Relaxed structures from a DFT study of one CO2 molecule in organosilicate glass (SiCOH) with one methyl group to each Si (modelled as Si22C22O33H66)

They can include metastable forms, forms that only their symmetry keeps from distorting, and reference structures, such as a clean host or a free molecule. Many lattices were held, and may come from another functional. Learned potentials proposed many of the starting structures, and made any amorphous part.

A cell of the film with one added CO2 (23 C, 66 H, 35 O and 22 Si atoms), relaxed in r2SCAN+rVV10:
146
Lattice="11.9226 0.101 -0.072 0.0994 11.7058 -0.0318 -0.0716 -0.0326 11.9666" pbc="T T T"
H 9.307 7.331 -0.017
O 0.566 1.484 0.166
O 4.539 4.771 0.198
O 2.222 3.532 0.393
O 6.173 0.182 0.468
Si 4.597 0.587 0.534
O 4.494 2.194 0.638
Si 10.066 10.605 0.926
Si 3.735 3.595 0.982
O 7.07 4.646 1.007
H 0.25 5.545 1.083
H 4.505 7.949 1.178
H 2.874 8.641 1.165
O 8.461 10.622 1.22
O 10.57 0.334 1.402
H 3.103 6.901 1.399
Si 11.728 1.455 1.532
H 7.929 7.606 1.475
C 3.512 7.887 1.639
H 11.939 9.196 1.643
H 8.388 2.023 1.73
H 10.426 8.283 1.691
Si 7.266 11.594 1.72
O 4.056 11.625 1.836
O 11.036 2.886 1.853
C 10.873 9.26 1.893
O 9.381 4.868 2.214
C 0.206 5.424 2.169
Si 7.818 5.279 2.302
C 7.642 7.108 2.404
C 7.785 1.469 2.455
H 1.194 5.101 2.505
H 11.92 6.504 2.541
Si 10.846 4.309 2.606
H 6.604 7.378 2.617
H 6.951 2.115 2.75
C 3.756 3.94 2.789
O 6.342 10.807 2.83
H 1.454 11.568 2.774
C 0.969 0.876 2.95
H 1.831 1.549 2.98
H 3.408 4.956 3.004
H 10.785 9.451 2.968
H 4.791 3.885 3.146
H 8.258 7.515 3.215
Si 4.773 11.101 3.218
H 8.405 1.296 3.343
H 3.149 3.242 3.372
Si 3.609 8.205 3.455
O 7.144 4.548 3.6
O 4.02 9.771 3.714
H 0.471 0.922 3.925
H 1.192 8.429 3.923
O 4.809 7.288 4.095
O 10.958 4.073 4.21
H 4.998 1.614 4.254
H 1.794 6.835 4.418
C 2.036 7.903 4.383
C 4.554 0.667 4.572
H 3.509 0.857 4.838
H 11.375 7.306 5.109
H 10.344 1.494 5.192
Si 7.252 4.76 5.212
H 2.124 8.254 5.418
H 5.077 0.338 5.477
H 9.647 7.284 5.533
O 8.806 4.642 5.639
O 6.782 6.278 5.552
Si 5.425 7.166 5.598
H 6.437 9.392 5.58
Si 10.251 3.904 5.664
H 5.176 3.593 5.842
H 6.569 2.497 5.901
C 10.659 7.435 5.926
C 10.087 2.106 6.062
C 6.235 3.519 6.11
H 0.223 11.343 6.121
H 10.739 8.465 6.289
C 5.842 8.82 6.301
H 9.058 1.873 6.351
H 1.969 11.241 6.367
O 4.292 6.371 6.459
H 4.94 9.397 6.53
O 11.14 4.716 6.764
C 1.029 11.571 6.824
H 10.725 1.805 6.895
H 0.975 0.952 6.981
H 6.327 3.69 7.188
H 6.436 8.707 7.214
Si 10.97 6.25 7.305
H 3.622 1.21 7.61
H 2.238 4.428 7.87
H 3.865 3.731 7.973
Si 3.925 6.193 8.031
O 0.951 9.086 8.105
H 4.658 11.517 8.128
O 0.414 6.504 8.191
C 3.218 4.529 8.348
O 9.717 6.282 8.351
Si 0.788 10.669 8.413
H 8.406 0.121 8.474
C 4.119 0.763 8.477
O 2.884 7.362 8.459
H 4.941 1.425 8.77
Si 1.336 7.681 8.825
O 9.215 2.656 8.943
O 5.299 6.43 8.866
H 7.689 10.32 8.864
O 11.228 11.035 8.968
C 8.375 11.087 9.238
O 7.612 7.575 9.32
O 9.984 8.726 9.256
H 5.198 9.538 9.335
H 3.082 4.367 9.423
H 11.603 3.442 9.465
Si 9.205 7.31 9.496
O 1.923 11.103 9.499
H 5.578 3.726 9.633
Si 9.979 10.293 9.71
H 7.295 4.095 9.768
Si 2.944 0.521 9.876
Si 6.121 7.345 9.928
C 9.238 2.313 10.06
H 7.884 11.568 10.091
O 2.212 1.937 10.206
H 0.569 4.709 10.175
C 6.416 3.769 10.333
C 5.313 8.958 10.256
C 0.072 3.777 10.462
H 6.589 2.761 10.726
C 1.182 7.815 10.656
H 4.314 8.817 10.681
H 11.154 4.133 11.043
H 0.168 8.069 10.975
H 1.845 8.618 11
H 5.897 9.562 10.958
O 3.746 0.017 11.201
O 9.256 1.974 11.178
C 9.581 6.625 11.162
H 1.491 6.893 11.162
Si 1.242 2.641 11.307
H 9.096 5.656 11.323
O 6.239 6.484 11.307
H 10.658 6.484 11.286
O 10.233 10.333 11.311
Si 6.025 4.923 11.716

A cell of the film with one added CO2 (23 C, 66 H, 35 O and 22 Si atoms), relaxed in r2SCAN+rVV10:
146
Lattice="11.9226 0.101 -0.072 0.0994 11.7058 -0.0318 -0.0716 -0.0326 11.9666" pbc="T T T"
O 4.738 4.703 0
O 2.346 3.618 0.163
O 6.265 0.15 0.33
O 0.868 1.417 0.263
Si 4.687 0.548 0.422
O 4.549 2.153 0.493
Si 3.849 3.595 0.791
Si 10.194 10.535 0.791
O 7.173 4.604 1.051
H 3.039 8.733 1.101
O 8.58 10.585 1.054
O 10.691 0.286 1.206
H 4.539 7.791 1.158
H 8.467 2.053 1.349
H 2.984 6.989 1.408
Si 11.887 1.327 1.531
H 8.134 7.477 1.525
Si 7.413 11.601 1.543
C 3.547 7.907 1.611
H 10.575 8.221 1.574
H 0.149 9.05 1.564
H 0.513 5.442 1.842
C 11.012 9.204 1.768
O 4.197 11.602 1.755
O 11.212 2.761 1.876
C 7.971 1.509 2.158
O 9.467 4.662 2.318
Si 7.928 5.171 2.367
H 7.155 2.142 2.524
C 7.838 7.008 2.467
C 3.832 3.942 2.596
H 6.812 7.32 2.687
O 6.536 10.89 2.74
H 1.548 11.354 2.742
Si 10.849 4.005 2.847
H 3.454 4.947 2.807
H 10.943 9.399 2.841
C 0.248 5.183 2.874
C 0.981 0.611 3.007
H 8.705 1.4 2.964
H 4.854 3.895 2.989
H 3.216 3.223 3.146
Si 4.955 11.134 3.133
H 1.785 1.314 3.245
H 11.833 6.197 3.303
H 8.481 7.401 3.263
H 1.154 4.834 3.378
Si 3.683 8.266 3.418
O 7.186 4.471 3.647
O 4.269 9.778 3.645
H 0.36 0.492 3.9
H 1.298 8.742 3.882
O 4.774 7.24 4.085
H 5.172 1.653 4.161
O 9.589 10.84 4.338
O 10.671 3.409 4.362
H 1.757 7.11 4.408
C 2.092 8.151 4.352
C 4.7 0.715 4.468
H 3.646 0.922 4.683
C 8.679 11.169 4.993
H 11.511 7.726 5.137
Si 7.251 4.755 5.252
H 5.176 0.388 5.397
H 9.776 7.415 5.403
H 2.214 8.512 5.381
O 6.763 6.278 5.525
Si 5.377 7.115 5.593
H 6.25 9.397 5.61
O 8.802 4.703 5.71
O 7.784 11.511 5.663
Si 10.181 3.86 5.848
H 5.194 3.548 5.87
C 10.727 7.652 5.895
H 6.62 2.506 6.043
H 0.24 11.423 6.033
C 6.245 3.525 6.176
H 1.997 11.304 6.171
C 5.718 8.77 6.332
H 10.631 8.63 6.377
H 9.17 1.721 6.51
O 11.262 4.888 6.502
O 4.288 6.253 6.451
H 4.791 9.29 6.602
C 1.088 11.618 6.697
H 1.051 0.993 6.895
C 9.92 2.397 6.931
H 10.832 1.823 7.114
H 6.289 3.764 7.245
Si 11.079 6.367 7.168
H 6.347 8.676 7.223
H 3.791 1.22 7.543
H 9.538 2.738 7.9
H 2.278 4.36 7.923
O 1.084 9.09 7.933
Si 3.971 6.129 8.041
O 0.525 6.54 8.078
H 4.86 11.565 8.101
H 3.896 3.676 8.166
O 9.836 6.314 8.228
H 8.302 11.328 8.215
Si 0.912 10.668 8.266
C 4.268 0.792 8.43
C 3.232 4.501 8.44
O 2.993 7.357 8.458
Si 1.436 7.716 8.73
H 5.05 1.486 8.758
O 5.373 6.336 8.84
O 11.37 11.027 8.857
O 9.971 8.806 9.032
O 7.675 7.54 9.161
Si 9.278 7.358 9.341
O 2.072 11.059 9.335
C 8.571 11.317 9.276
H 5.273 9.465 9.399
H 6.164 3.676 9.501
H 3.051 4.43 9.518
H 8.61 0.65 9.63
Si 10.093 10.333 9.592
Si 3.048 0.494 9.779
H 11.246 2.94 9.823
H 0.303 4.313 9.834
H 7.723 10.908 9.837
Si 6.237 7.256 9.864
H 7.841 3.839 10.049
O 2.252 1.872 10.111
C 5.406 8.836 10.285
C 6.816 3.629 10.378
C 11.87 3.614 10.42
C 1.206 7.896 10.549
H 4.415 8.66 10.713
H 6.786 2.609 10.777
H 0.21 8.247 10.828
H 1.93 8.631 10.918
C 9.687 6.747 11.03
H 5.993 9.405 11.015
H 1.402 6.947 11.062
O 3.914 11.66 11.082
H 11.237 4.059 11.195
H 9.229 5.771 11.217
O 6.497 6.378 11.212
H 10.767 6.642 11.167
O 10.383 10.224 11.185
Si 1.331 2.576 11.254
Si 6.26 4.833 11.66
H 9.31 7.438 11.788

A cell of the film with one added CO2 (23 C, 66 H, 35 O and 22 Si atoms), relaxed in r2SCAN+rVV10:
146
Lattice="11.9226 0.101 -0.072 0.0994 11.7058 -0.0318 -0.0716 -0.0326 11.9666" pbc="T T T"
O 4.404 4.731 -0.021
O 2.138 3.407 0.341
Si 4.726 0.663 0.696
O 4.509 2.256 0.763
H 11.946 5.596 0.799
O 6.3 0.318 0.893
Si 3.647 3.627 0.91
O 6.893 4.552 0.891
O 10.352 0.242 0.998
H 2.968 8.818 1.005
H 3.707 7.201 1.062
H 4.72 8.647 1.133
Si 11.518 1.348 1.241
H 8.024 7.532 1.182
Si 9.839 10.457 1.206
O 10.807 2.79 1.488
C 3.765 8.219 1.462
H 11.905 9.254 1.714
C 11.954 5.397 1.874
O 8.384 10.589 1.921
O 3.992 11.678 1.875
O 9.214 4.766 2.08
Si 7.676 5.262 2.121
C 7.596 7.101 2.09
H 1.032 4.948 2.21
H 6.56 7.438 2.166
C 10.951 9.411 2.23
Si 7.211 11.653 2.242
H 8.469 1.972 2.312
Si 10.682 4.161 2.352
H 11.772 6.343 2.396
H 10.493 8.43 2.398
H 1.257 11.547 2.584
C 0.66 0.806 2.749
C 3.611 4.173 2.664
H 3.263 5.206 2.746
H 1.441 1.566 2.866
C 7.801 1.474 3.023
H 8.128 7.519 2.954
H 4.629 4.148 3.071
H 11.157 9.86 3.206
O 6.116 10.944 3.239
H 7.013 2.188 3.283
H 2.966 3.548 3.29
Si 3.644 8.297 3.303
Si 4.503 11.223 3.365
O 6.971 4.674 3.474
H 1.205 8.101 3.632
H 0.078 0.773 3.676
H 1.991 6.528 3.848
O 3.705 9.879 3.772
H 8.375 1.246 3.927
O 10.852 3.784 3.93
O 4.949 7.551 3.947
C 2.091 7.6 4.033
H 4.558 1.786 4.28
C 4.098 0.853 4.625
H 3.029 1.044 4.771
Si 7.249 4.912 5.059
H 2.098 7.728 5.122
H 11.365 7.887 5.062
O 0.848 10.314 5.241
O 8.838 4.799 5.324
Si 10.259 4.032 5.422
O 6.849 6.441 5.422
H 9.637 7.592 5.369
Si 5.512 7.358 5.463
H 6.537 9.564 5.531
H 4.538 0.599 5.593
H 9.359 1.773 5.813
H 5.24 3.721 5.793
C 10.605 7.792 5.842
H 6.66 2.663 5.88
C 1.833 10.327 5.87
C 6.303 3.685 6.051
O 4.339 6.532 6.245
C 5.956 8.965 6.242
H 11.059 1.899 6.273
C 10.101 2.422 6.287
O 11.246 5.022 6.255
H 10.538 8.751 6.366
H 5.067 9.537 6.521
O 2.806 10.366 6.514
Si 10.997 6.439 7.025
H 6.4 3.908 7.119
H 6.574 8.8 7.131
H 11.472 11.656 7.24
H 9.808 2.564 7.333
H 2.2 4.528 7.418
H 1.005 0.68 7.54
H 3.586 0.982 7.644
H 3.807 3.797 7.612
Si 3.911 6.252 7.784
O 0.441 6.609 7.934
C 3.143 4.59 7.97
C 0.173 0.214 8.079
O 9.769 6.259 8.087
H 4.772 11.385 8.107
O 2.901 7.439 8.243
O 0.93 9.166 8.339
H 9.162 11.335 8.315
C 4.2 0.607 8.467
H 11.602 1.098 8.589
H 4.987 1.344 8.661
O 5.253 6.366 8.69
Si 1.374 7.651 8.748
H 2.93 4.382 9.025
O 7.617 7.368 9.141
H -0.007 3.151 9.174
H 5.385 9.504 9.192
Si 0.787 10.557 9.172
H 5.58 3.628 9.432
Si 9.197 7.086 9.363
O 9.96 8.53 9.404
H 7.863 10.86 9.42
C 8.907 11.19 9.37
H 7.307 3.845 9.752
Si 6.12 7.234 9.754
H 8.875 0.454 9.908
O 2.212 10.876 9.884
Si 3.189 0.39 9.986
H 0.596 4.58 10
C 5.417 8.893 10.098
O 2.384 1.785 10.231
C 0.174 3.584 10.163
C 6.342 3.614 10.217
Si 10.001 9.953 10.19
O 11.557 10.443 10.228
H 4.397 8.823 10.486
H 6.4 2.602 10.632
H 11.129 3.803 10.589
C 1.3 7.402 10.575
H 6.023 9.423 10.842
C 9.542 6.164 10.916
H 1.73 6.438 10.872
H 9 5.216 10.988
H 10.61 5.937 10.964
H 0.283 7.47 10.969
O 6.189 6.363 11.125
H 1.896 8.181 11.062
O 4.16 0.064 11.246
Si 1.272 2.506 11.174
Si 5.917 4.818 11.547
O 9.527 9.715 11.727
H 9.292 6.765 11.794
O 0.41 1.339 11.915

A cell of the film (22 C, 66 H, 33 O and 22 Si atoms), relaxed in r2SCAN+rVV10:
143
Lattice="11.9226 0.101 -0.072 0.0994 11.7058 -0.0318 -0.0716 -0.0326 11.9666" pbc="T T T"
O 4.577 4.742 -0.032
O 2.194 3.637 0.108
O 0.771 1.403 0.236
O 6.147 0.227 0.421
Si 4.562 0.599 0.488
O 4.4 2.201 0.508
Si 3.684 3.641 0.765
Si 10.048 10.583 0.832
O 6.984 4.581 1.071
H 3.029 8.774 1.114
O 8.44 10.627 1.115
O 10.546 0.351 1.171
H 4.666 8.105 1.202
H 3.27 7.031 1.326
Si 11.765 1.369 1.495
H 0.137 5.618 1.498
H 8.06 7.45 1.456
H 8.401 2.04 1.589
C 3.651 8.019 1.608
H 11.925 9.237 1.637
Si 7.27 11.619 1.641
O 11.121 2.828 1.787
H 10.418 8.324 1.76
O 4.057 11.683 1.829
C 10.862 9.315 1.892
C 7.846 1.482 2.349
O 9.296 4.625 2.298
Si 7.773 5.175 2.355
C 7.74 7.015 2.406
C 3.649 4.021 2.565
C 0.061 5.346 2.557
H 6.726 7.368 2.613
H 7.039 2.131 2.707
Si 10.76 4.096 2.728
H 3.29 5.037 2.758
O 6.363 10.857 2.779
H 1.345 11.382 2.796
H 1.055 5.043 2.897
C 0.821 0.67 3.006
H 4.667 3.963 2.967
H 11.69 6.342 3.043
H 10.782 9.577 2.953
H 3.016 3.323 3.123
H 1.656 1.346 3.215
H 8.529 1.299 3.187
H 8.389 7.402 3.2
Si 4.807 11.181 3.2
Si 3.662 8.301 3.434
O 7.03 4.532 3.663
O 4.059 9.864 3.739
H 1.226 8.507 3.806
H 0.193 0.627 3.902
O 4.829 7.367 4.106
H 5.085 1.712 4.186
O 10.762 3.574 4.276
H 1.825 6.919 4.325
C 2.057 7.988 4.296
C 4.638 0.774 4.532
H 3.603 0.983 4.823
H 11.551 7.568 5.169
Si 7.212 4.804 5.259
H 2.109 8.342 5.333
H 5.179 0.454 5.429
H 9.797 7.333 5.38
O 8.789 4.717 5.608
O 6.766 6.332 5.575
Si 5.408 7.219 5.621
H 6.392 9.452 5.64
Si 10.158 3.859 5.76
C 10.736 7.556 5.898
H 9.253 1.587 6.035
H 5.186 3.597 5.956
H 6.621 2.562 6.083
H 0.163 11.354 6.09
C 6.245 3.58 6.232
H 1.919 11.221 6.221
H 10.659 8.555 6.337
C 5.801 8.866 6.353
O 4.273 6.396 6.456
C 9.841 2.278 6.649
O 11.184 4.803 6.602
H 4.89 9.431 6.58
C 1.015 11.548 6.748
H 0.988 0.924 6.935
H 10.764 1.769 6.936
Si 11.006 6.303 7.222
H 6.325 3.818 7.297
H 6.393 8.755 7.267
H 3.767 1.158 7.585
H 9.275 2.478 7.565
H 2.272 4.369 7.782
H 3.893 3.689 8.014
Si 3.93 6.157 8.028
O 0.983 9.033 8.007
O 9.723 6.297 8.233
O 0.427 6.478 8.175
H 8.333 11.294 8.15
H 4.852 11.534 8.188
C 3.218 4.492 8.32
Si 0.849 10.616 8.329
C 4.236 0.756 8.489
O 2.903 7.318 8.508
H 4.995 1.474 8.82
Si 1.348 7.662 8.803
O 5.316 6.354 8.858
O 11.332 11.001 8.964
O 9.937 8.771 9.075
O 7.614 7.562 9.229
C 8.514 11.272 9.23
H 3.016 4.361 9.389
Si 9.213 7.336 9.374
H 5.203 9.475 9.397
O 2.042 11.004 9.364
H 5.997 3.676 9.513
H 8.513 0.602 9.609
Si 10.024 10.3 9.634
H 11.181 2.844 9.69
H 0.188 4.249 9.747
H 7.633 10.842 9.718
Si 2.989 0.463 9.814
Si 6.161 7.274 9.897
H 7.681 3.866 10.029
O 2.173 1.842 10.093
C 11.754 3.538 10.317
C 5.322 8.857 10.293
C 6.666 3.643 10.378
C 1.143 7.851 10.624
H 4.323 8.683 10.705
H 6.659 2.626 10.785
H 0.142 8.181 10.914
C 9.656 6.688 11.042
H 1.854 8.607 10.977
H 5.893 9.437 11.027
H 11.072 3.959 11.063
H 10.727 6.471 11.098
H 1.367 6.912 11.145
O 3.818 11.664 11.149
Si 1.218 2.553 11.204
O 6.393 6.39 11.246
O 10.226 10.189 11.243
H 9.114 5.764 11.268
Si 6.11 4.843 11.663
H 9.416 7.416 11.821

A cell of the film with one added CO2 (23 C, 66 H, 35 O and 22 Si atoms), relaxed in r2SCAN+rVV10:
146
Lattice="12.3945 -0.1529 0.0934 -0.1521 12.0076 0.1371 0.0972 0.1353 11.3159" pbc="T T T"
H 4.482 3.659 0.153
H 5.084 10.061 0.221
C 5.411 11.108 0.237
H 5.034 1.992 0.347
H 11.493 10.912 0.262
H 11.796 2.725 0.364
Si 7.249 11.226 0.442
H 1.144 0.675 0.491
H 6.178 3.336 0.522
Si 0.044 5.235 0.499
H 7.625 1.652 0.571
C 5.154 3.011 0.725
C 5.871 6.578 0.828
H 4.839 6.22 0.941
H 9.179 3.374 1.047
H 8.509 5.008 1.001
H 2.49 1.658 1.075
H 9.847 7.267 1.097
C 0.837 8.75 1.108
H 1.335 9.725 1.107
H 4.907 11.608 1.072
C 1.947 0.721 1.233
O 1.481 5.005 1.235
C 9.204 8.151 1.156
H 2.483 11.898 1.181
H 5.925 7.554 1.325
H 6.526 5.896 1.375
H 12.186 8.756 1.48
H 9.776 8.95 1.637
C 8.842 4.208 1.671
O 11.354 5.479 1.743
H 8.364 7.927 1.822
H 1.298 8.137 1.889
O 7.601 10.859 1.994
H 4.004 8.815 2.236
H 7.987 3.877 2.266
Si 4.729 3.141 2.51
O 3.275 3.832 2.697
Si 10.223 4.821 2.718
Si 2.107 4.938 2.723
H 8.97 1.608 2.81
Si 1.246 0.66 2.934
O 2.714 6.381 3.112
O 4.646 1.674 3.22
O 0.398 2.014 3.207
O 9.921 10.752 3.233
O 0.111 11.391 3.222
O 5.834 4.028 3.311
C 4.022 8.881 3.329
Si 8.368 11.24 3.368
H 11.197 8.099 3.458
C 8.436 1.039 3.576
H 7.399 1.392 3.606
O 10.877 3.599 3.571
H 4.995 9.292 3.621
H 3.24 9.585 3.637
O 0.983 4.521 3.804
O 9.747 5.975 3.752
O 2.423 0.507 4.058
Si 3.728 7.225 4.071
Si 11.289 10.495 4.085
Si 12.325 3.15 4.17
O 5.124 6.399 4.227
H 0.321 8.661 4.193
C 11.638 8.694 4.262
Si 3.806 1.206 4.548
H 8.909 1.283 4.533
Si 5.912 5.035 4.582
O 7.637 10.419 4.573
O 8.249 7.864 4.757
O 7.457 5.339 4.864
Si 8.742 6.33 4.975
H 4.879 11.127 5.147
H 11.22 8.324 5.203
O 3.405 2.525 5.414
C 4.829 0.052 5.544
O 3.06 7.37 5.544
Si 7.917 9.204 5.617
O 11.086 11.214 5.553
H 5.799 0.512 5.767
O 5.284 4.322 5.898
O 1.483 10.184 5.933
C 12.203 2.779 5.96
H 0.157 6.38 6.006
H 11.45 2.003 6.131
H 0.766 2.563 6.246
H 5.579 8.661 6.171
Si 3.872 3.697 6.438
O 2.747 4.865 6.39
H 11.929 3.672 6.531
O 9.236 9.568 6.504
C 9.51 6.106 6.63
C 1.411 11.17 6.552
H 4.196 11.817 6.633
Si 2.466 6.433 6.741
C 6.479 8.95 6.724
H 9.843 5.072 6.771
H 10.367 6.767 6.782
H 8.831 0.591 6.856
C 0.664 6.71 6.919
Si 10.29 10.741 6.897
O 1.522 0.144 7.05
H 0.443 7.773 7.067
H 3.698 9.645 7.344
H 6.255 9.857 7.295
H 8.786 6.333 7.421
C 9.551 0.143 7.548
H 6.694 8.16 7.452
H 0.25 6.158 7.77
H 10.232 0.929 7.889
O 11.4 10.105 7.905
C 4.026 3.003 8.136
O 3.292 6.791 8.095
H 3.218 2.282 8.304
H 4.98 2.487 8.286
H 6.648 5.472 8.345
C 3.491 9.658 8.416
H 2.475 10.03 8.577
H 8.841 11.781 8.554
H 3.938 3.792 8.888
H 4.188 10.351 8.896
Si 3.649 7.977 9.153
C 6.602 5.295 9.426
Si 11.429 9.719 9.488
H 5.786 4.593 9.606
O 0.36 8.956 9.616
H 7.536 4.806 9.727
O 5.156 7.751 9.68
O 10.089 8.869 9.82
O 7.755 7.735 10.123
H 0.023 11.985 10.121
H 7.945 1.338 10.191
H 0.427 3.562 10.182
Si 6.374 6.889 10.34
H 10.653 11.888 10.333
H 11.115 3.856 10.43
O 2.626 7.845 10.416
C 11.531 11.257 10.504
H 5.17 11.71 10.621
O 0.295 6.62 10.795
Si 1.061 8.061 10.789
Si 8.782 8.799 10.787
O 8.089 10.278 10.786
C 12.043 3.699 10.989
C 8.162 1.038 11.223
H 9.249 1.069 11.362

A cell of the film with one added CO2 (23 C, 66 H, 35 O and 22 Si atoms), relaxed in r2SCAN+rVV10:
146
Lattice="12.3945 -0.1529 0.0934 -0.1521 12.0076 0.1371 0.0972 0.1353 11.3159" pbc="T T T"
H 4.968 2.114 0.214
H 11.731 2.788 0.377
H 6.245 3.327 0.409
H 11.101 10.797 0.437
H 0.951 0.925 0.457
Si 0.051 5.281 0.505
C 5.376 11.094 0.456
Si 7.224 11.216 0.506
C 5.195 3.107 0.614
H 5.043 10.055 0.56
H 7.593 1.626 0.698
C 5.683 6.754 0.715
H 4.634 6.455 0.84
H 9.744 7.181 0.911
H 2.207 11.893 0.882
H 2.484 1.64 0.952
C 9.132 8.081 1.028
C 1.825 0.775 1.094
H 9.183 3.509 1.051
C 0.767 8.761 1.146
O 1.488 5.054 1.241
H 6.306 6.006 1.214
H 1.19 9.77 1.169
H 8.39 5.078 1.26
H 5.811 7.702 1.251
H 4.924 11.681 1.265
H 9.739 8.832 1.544
H 12.116 8.677 1.555
H 8.297 7.847 1.697
C 8.856 4.243 1.795
O 11.368 5.534 1.752
H 1.3 8.156 1.888
O 7.748 10.813 2
Si 4.8 3.235 2.405
H 8.095 3.782 2.427
H 3.843 8.934 2.487
O 3.283 3.775 2.607
H 9.244 1.506 2.741
Si 2.169 4.935 2.699
Si 10.299 4.838 2.768
Si 1.349 0.662 2.869
O 5.832 4.256 3.139
O 2.858 6.342 3.08
O 4.876 1.796 3.166
O 0.582 2.026 3.286
O 10.063 10.574 3.258
O 0.206 11.419 3.28
Si 8.54 11.168 3.364
C 8.709 0.976 3.534
O 11.008 3.577 3.519
H 7.687 1.373 3.584
C 3.935 8.908 3.578
H 11.79 8.101 3.71
O 2.683 0.45 3.775
O 1.083 4.554 3.837
H 4.927 9.294 3.834
O 9.901 5.952 3.879
H 3.185 9.592 3.99
Si 0.042 3.317 4.092
Si 3.712 7.186 4.183
Si 11.416 10.51 4.178
Si 3.98 1.187 4.399
O 5.163 6.472 4.401
H 9.219 1.216 4.473
Si 5.97 5.079 4.529
C 11.913 8.777 4.561
O 7.757 10.411 4.579
O 7.521 5.364 4.794
O 8.386 7.867 4.829
H 0.568 8.898 4.783
H 5.32 11.27 4.847
Si 8.818 6.317 5.032
O 3.459 2.421 5.344
C 5.034 0.028 5.354
H 11.306 8.38 5.38
O 2.923 7.147 5.601
O 11.082 11.325 5.57
Si 8.02 9.219 5.655
H 5.867 0.568 5.821
O 5.398 4.185 5.755
C 12.248 2.811 5.977
H 11.768 1.834 6.101
H 5.678 8.662 6.149
H 0.161 6.053 6.163
H 4.31 11.537 6.279
H 0.836 2.944 6.366
Si 4.061 3.508 6.401
H 11.641 3.567 6.483
O 2.939 4.662 6.601
O 9.313 9.619 6.565
O 1.514 11.958 6.582
C 9.463 6.034 6.733
C 6.554 8.973 6.726
H 8.726 0.631 6.768
H 9.715 4.98 6.89
Si 2.49 6.206 6.861
H 10.351 6.635 6.942
Si 10.29 10.87 6.924
C 0.674 6.324 7.091
H 3.713 9.614 7.145
H 0.392 7.352 7.346
H 6.301 9.882 7.282
C 9.464 0.26 7.488
C 1.491 0.466 7.476
H 8.707 6.309 7.479
H 6.763 8.196 7.468
H 10.096 1.101 7.792
H 4.567 1.568 7.82
H 2.082 9.635 7.832
H 0.317 5.675 7.898
C 4.469 2.646 7.986
O 11.401 10.355 8.001
C 3.148 9.599 8.08
H 6.342 5.694 8.209
O 3.295 6.737 8.172
H 5.41 3.005 8.409
O 1.333 0.993 8.51
H 8.768 11.915 8.51
H 3.683 2.796 8.733
H 3.398 10.501 8.653
Si 3.519 8.088 9.061
C 6.16 5.506 9.274
H 5.184 5.021 9.351
Si 11.312 9.808 9.538
H 6.925 4.809 9.633
O 5.047 8.104 9.593
O 9.956 8.928 9.692
O 0.222 9.021 9.662
O 7.638 7.771 10.011
H 0.435 3.568 10.226
Si 6.169 7.091 10.227
H 7.719 1.382 10.286
H 11.137 3.93 10.403
O 2.543 8.008 10.363
H 10.511 11.925 10.455
H 12.263 11.778 10.614
Si 8.677 8.815 10.694
C 11.321 11.234 10.707
O 0.296 6.656 10.789
Si 0.986 8.135 10.796
O 7.977 10.287 10.769
H 5.081 11.602 10.818
C 12.037 3.747 10.999
C 8.066 1.051 11.271
H 9.159 1.109 11.286
H 4.688 3.97 11.38
